Relaxed structures: Cmcm LaRh(010) on Pbcn W2C(010)

6 cells of LaRh(010) on 4 of W2C(010), with [102] along [100]; the film is strained by +4.6% and −4.2% in the plane and −0.7% along its normal. The learned potential PET-MAD placed the film on the substrate, for up to three pairs of terminations. DFT then relaxed up to 6 Å on each side of the interface, with the rest of the substrate held and the rest of the film rigid, and the same atoms of each slab alone.

The interface (32 C, 24 La, 24 Rh and 64 W atoms), relaxed in r2SCAN+rVV10:
144
Lattice="-9.4096 0 0 -4.7048 -10.3883 0 0 0 34.56" pbc="T T F"
C -11.767 -6.493 6.558
C -7.062 -6.493 6.558
C -7.062 -1.299 6.558
C -2.357 -1.299 6.558
W -10.771 -9.992 6.845
W -6.066 -9.992 6.845
W -12.745 -8.196 6.848
W -8.04 -8.196 6.848
W -10.771 -4.798 6.845
W -6.066 -4.798 6.845
W -8.04 -3.002 6.848
W -3.335 -3.002 6.848
C -9.411 -9.094 8.185
C -4.706 -9.094 8.185
W -10.602 -7.379 8.192
W -5.897 -7.379 8.192
W -8.216 -5.614 8.194
W -3.511 -5.614 8.194
C -9.411 -3.9 8.185
C -4.706 -3.9 8.185
W -5.897 -2.185 8.192
W -1.192 -2.185 8.192
W -8.216 -0.419 8.194
W -3.511 -0.419 8.194
W -10.614 -9.963 9.715
W -5.909 -9.963 9.715
W -12.911 -8.221 9.712
W -8.207 -8.221 9.712
C -9.41 -6.496 9.701
C -4.705 -6.496 9.701
W -10.614 -4.769 9.715
W -5.91 -4.769 9.715
W -8.207 -3.027 9.712
W -3.502 -3.027 9.712
C -9.41 -1.302 9.701
C -4.705 -1.302 9.701
W -10.549 -7.368 11.226
W -5.844 -7.368 11.226
W -8.271 -5.619 11.228
W -3.566 -5.619 11.228
W -5.844 -2.174 11.226
W -1.139 -2.174 11.226
W -8.271 -0.424 11.228
W -3.566 -0.424 11.228
C -11.762 -9.09 11.252
C -7.057 -9.09 11.252
C -7.057 -3.896 11.252
C -2.352 -3.896 11.252
W -5.869 -9.971 12.738
W -12.963 -8.201 12.739
C -11.759 -6.492 12.727
C -7.059 -6.491 12.721
W -10.559 -4.782 12.742
W -8.243 -3.019 12.745
C -7.045 -1.3 12.703
C -2.361 -1.301 12.702
W -10.561 -9.957 12.758
W -8.247 -8.207 12.756
W -5.866 -4.78 12.757
W -3.554 -3.03 12.756
W -1.2 -2.2 14.222
W -8.214 -0.4 14.216
C -9.39 -9.085 14.282
C -4.705 -9.06 14.265
W -10.601 -7.362 14.286
W -5.901 -7.348 14.285
W -8.212 -5.631 14.294
W -3.511 -5.618 14.28
C -9.412 -3.925 14.275
C -4.722 -3.897 14.286
W -5.908 -2.176 14.267
W -3.502 -0.427 14.261
W -5.919 -9.973 15.728
W -8.198 -3.008 15.74
C -9.414 -1.3 15.662
W -10.571 -9.93 15.81
W -12.921 -8.169 15.781
W -8.235 -8.227 15.835
W -10.599 -4.812 15.802
W -5.876 -4.75 15.847
W -3.537 -3.058 15.826
C -4.7 -1.299 15.759
C -9.403 -6.501 15.869
C -4.706 -6.478 15.855
W -1.281 -2.2 17.062
W -8.145 -0.38 17.052
W -6.069 -7.378 17.214
W -8.008 -5.622 17.227
W -6.001 -2.021 17.21
W -3.413 -0.56 17.216
W -10.734 -7.412 17.293
W -3.369 -5.577 17.274
C -6.99 -9.214 17.416
C -11.82 -9.091 17.431
C -7.142 -3.759 17.436
C -2.299 -3.884 17.482
Rh -5.601 -10.315 18.518
Rh -8.493 -2.572 18.543
La -5.688 -4.168 19.547
La -8.369 -8.751 19.563
La -4.271 -7.803 19.635
La -9.836 -5.018 19.566
Rh -4.715 -1.279 19.556
Rh -10.914 -7.646 19.932
Rh -7.045 -6.444 19.866
Rh -3.141 -5.159 19.937
La -2.27 -2.259 19.922
La -7.102 -0.152 19.877
Rh -6.516 -2.136 22.028
Rh -8.947 -7.133 22.052
Rh -5.093 -5.683 22.073
Rh -2.795 -0.288 22.073
Rh -12.861 -8.97 22.197
Rh -10.576 -3.84 22.192
La -11.713 -6.403 22.649
La -9.365 -1.211 22.586
La -6.287 -8.151 22.705
La -7.764 -4.661 22.681
La -10.084 -9.853 22.756
La -3.971 -2.977 22.76
La -12.902 -9.008 25.236
La -8.981 -7.276 25.236
La -5.06 -5.545 25.236
La -10.549 -3.813 25.236
La -6.628 -2.082 25.236
La -2.708 -0.351 25.236
Rh -10.152 -9.873 25.747
Rh -6.231 -8.141 25.747
Rh -11.72 -6.41 25.747
Rh -7.8 -4.678 25.747
Rh -3.879 -2.947 25.747
Rh -9.368 -1.216 25.747
Rh -8.19 -9.017 27.718
Rh -4.269 -7.286 27.718
Rh -9.758 -5.555 27.718
Rh -5.838 -3.823 27.718
Rh -1.917 -2.092 27.718
Rh -7.406 -0.36 27.718
La -5.447 -9.881 28.273
La -10.936 -8.149 28.273
La -7.016 -6.418 28.273
La -3.095 -4.686 28.273
La -8.584 -2.955 28.273
La -4.663 -1.224 28.273

The strained slab of Cmcm LaRh(010) alone (24 La and 24 Rh atoms), relaxed in r2SCAN+rVV10:
48
Lattice="-9.4096 0 0 -4.7048 -10.3883 0 0 0 21.6" pbc="T T F"
La -8.147 -8.982 6.385
La -4.226 -7.25 6.385
La -9.715 -5.519 6.385
La -5.795 -3.788 6.385
La -1.874 -2.056 6.385
La -7.363 -0.325 6.385
Rh -5.403 -9.848 7.018
Rh -10.892 -8.117 7.018
Rh -6.971 -6.385 7.018
Rh -3.051 -4.654 7.018
Rh -8.54 -2.922 7.018
Rh -4.619 -1.191 7.018
Rh -12.854 -8.979 8.904
Rh -8.933 -7.248 8.904
Rh -5.013 -5.516 8.904
Rh -10.502 -3.785 8.904
Rh -6.581 -2.054 8.904
Rh -2.66 -0.322 8.904
La -10.109 -9.845 9.51
La -6.189 -8.113 9.51
La -11.678 -6.382 9.51
La -7.757 -4.65 9.51
La -3.836 -2.919 9.51
La -9.325 -1.188 9.51
La -12.855 -8.979 12.049
La -8.934 -7.248 12.049
La -5.013 -5.516 12.049
La -10.502 -3.785 12.049
La -6.582 -2.054 12.049
La -2.661 -0.322 12.049
Rh -10.105 -9.844 12.56
Rh -6.185 -8.113 12.56
Rh -11.673 -6.381 12.56
Rh -7.753 -4.65 12.56
Rh -3.832 -2.919 12.56
Rh -9.321 -1.187 12.56
Rh -8.143 -8.989 14.531
Rh -4.223 -7.258 14.531
Rh -9.711 -5.526 14.531
Rh -5.791 -3.795 14.531
Rh -1.87 -2.063 14.531
Rh -7.359 -0.332 14.531
La -5.401 -9.852 15.086
La -10.89 -8.121 15.086
La -6.969 -6.39 15.086
La -3.048 -4.658 15.086
La -8.537 -2.927 15.086
La -4.617 -1.195 15.086

The interface (32 C, 24 La, 24 Rh and 64 W atoms), relaxed in r2SCAN+rVV10:
144
Lattice="-9.4096 0 0 -4.7048 -10.3883 0 0 0 34.56" pbc="T T F"
C -11.766 -9.095 6.568
C -7.061 -9.095 6.568
C -7.061 -3.901 6.568
C -2.356 -3.901 6.568
W -10.509 -7.53 6.909
W -5.804 -7.53 6.909
W -8.311 -5.47 6.911
W -3.606 -5.47 6.911
W -5.804 -2.336 6.909
W -1.1 -2.336 6.909
W -8.311 -0.276 6.911
W -3.607 -0.276 6.911
W -10.494 -9.988 8.132
W -5.789 -9.988 8.132
W -13.027 -8.201 8.133
W -8.322 -8.201 8.133
C -11.76 -6.498 8.14
C -7.056 -6.498 8.14
W -10.494 -4.794 8.132
W -5.789 -4.794 8.132
W -8.322 -3.007 8.133
W -3.617 -3.007 8.133
C -7.056 -1.304 8.14
C -2.351 -1.304 8.14
C -9.409 -9.094 9.722
C -4.705 -9.094 9.722
W -10.627 -7.353 9.727
W -5.922 -7.353 9.727
W -8.194 -5.641 9.724
W -3.489 -5.641 9.724
C -9.409 -3.899 9.722
C -4.705 -3.899 9.722
W -5.922 -2.159 9.727
W -1.218 -2.159 9.727
W -8.194 -0.447 9.724
W -3.489 -0.447 9.724
W -10.626 -9.963 11.202
W -5.921 -9.963 11.202
W -12.9 -8.222 11.202
W -8.195 -8.222 11.202
C -9.409 -6.495 11.198
C -4.704 -6.495 11.198
W -10.626 -4.769 11.202
W -5.921 -4.769 11.202
W -8.195 -3.028 11.202
W -3.49 -3.028 11.202
C -9.409 -1.301 11.198
C -4.705 -1.301 11.198
W -10.551 -7.378 12.746
W -5.857 -7.363 12.743
W -8.264 -5.642 12.747
W -3.555 -5.633 12.732
W -5.853 -2.154 12.746
W -1.151 -2.162 12.731
W -8.259 -0.433 12.744
W -3.565 -0.418 12.747
C -11.763 -9.096 12.771
C -7.057 -9.089 12.771
C -7.058 -3.898 12.752
C -2.353 -3.898 12.754
W -5.829 -9.955 14.233
W -12.992 -8.23 14.234
C -11.75 -6.508 14.235
W -10.522 -4.779 14.19
W -5.836 -4.792 14.185
W -8.279 -3.004 14.186
W -3.594 -3.017 14.19
C -2.366 -1.288 14.235
W -10.553 -9.941 14.259
W -8.268 -8.243 14.259
C -7.062 -6.506 14.267
C -7.054 -1.289 14.268
C -9.378 -3.906 15.742
C -4.738 -3.888 15.741
C -4.706 -9.092 15.812
W -10.688 -7.418 15.829
W -8.192 -5.669 15.836
W -3.515 -5.626 15.751
W -1.191 -2.168 15.751
W -5.923 -2.125 15.837
W -3.428 -0.377 15.829
C -9.411 -9.091 15.881
W -5.949 -7.333 15.876
W -8.166 -0.461 15.877
W -10.678 -4.896 17.013
W -3.438 -2.899 17.014
W -5.965 -4.765 17.088
W -8.152 -3.028 17.09
W -10.597 -10.101 17.225
W -5.879 -10.006 17.165
W -12.943 -8.175 17.165
W -8.224 -8.081 17.224
C -9.51 -6.503 17.398
C -4.632 -6.408 17.416
C -9.485 -1.385 17.417
C -4.606 -1.292 17.398
Rh -3.371 -5.125 18.524
Rh -1.337 -2.671 18.524
La -11.283 -7.739 19.578
La -5.996 -6.811 19.571
Rh -7.066 -3.89 19.617
La -8.127 -0.972 19.572
La -2.842 -0.052 19.574
La -9.389 -5.009 19.73
La -4.738 -2.788 19.728
Rh -4.71 -9.086 19.906
Rh -8.557 -7.782 20.041
Rh -5.564 -0.006 20.043
Rh -5.167 -4.806 21.988
Rh -8.951 -2.977 21.988
Rh -12.181 -9.783 22.096
Rh -6.648 -8.382 22.095
Rh -10.517 -6.496 22.133
Rh -3.608 -1.287 22.131
La -2.352 -3.889 22.381
La -9.412 -9.085 22.658
La -3.949 -7.317 22.659
La -7.77 -5.631 22.703
La -6.352 -2.148 22.703
La -0.764 -0.46 22.657
La -12.157 -9.947 25.214
La -6.668 -8.216 25.214
La -10.589 -6.484 25.214
La -5.1 -4.753 25.214
La -9.021 -3.022 25.214
La -3.532 -1.29 25.214
Rh -9.408 -9.082 25.725
Rh -3.919 -7.351 25.725
Rh -7.839 -5.619 25.725
Rh -2.351 -3.888 25.725
Rh -6.271 -2.156 25.725
Rh -0.782 -0.425 25.725
Rh -7.446 -9.937 27.696
Rh -11.366 -8.206 27.696
Rh -5.877 -6.474 27.696
Rh -9.798 -4.743 27.696
Rh -4.309 -3.012 27.696
Rh -8.23 -1.28 27.696
La -4.703 -9.074 28.251
La -8.624 -7.343 28.251
La -3.135 -5.611 28.251
La -7.056 -3.88 28.251
La -1.567 -2.148 28.251
La -5.487 -0.417 28.251
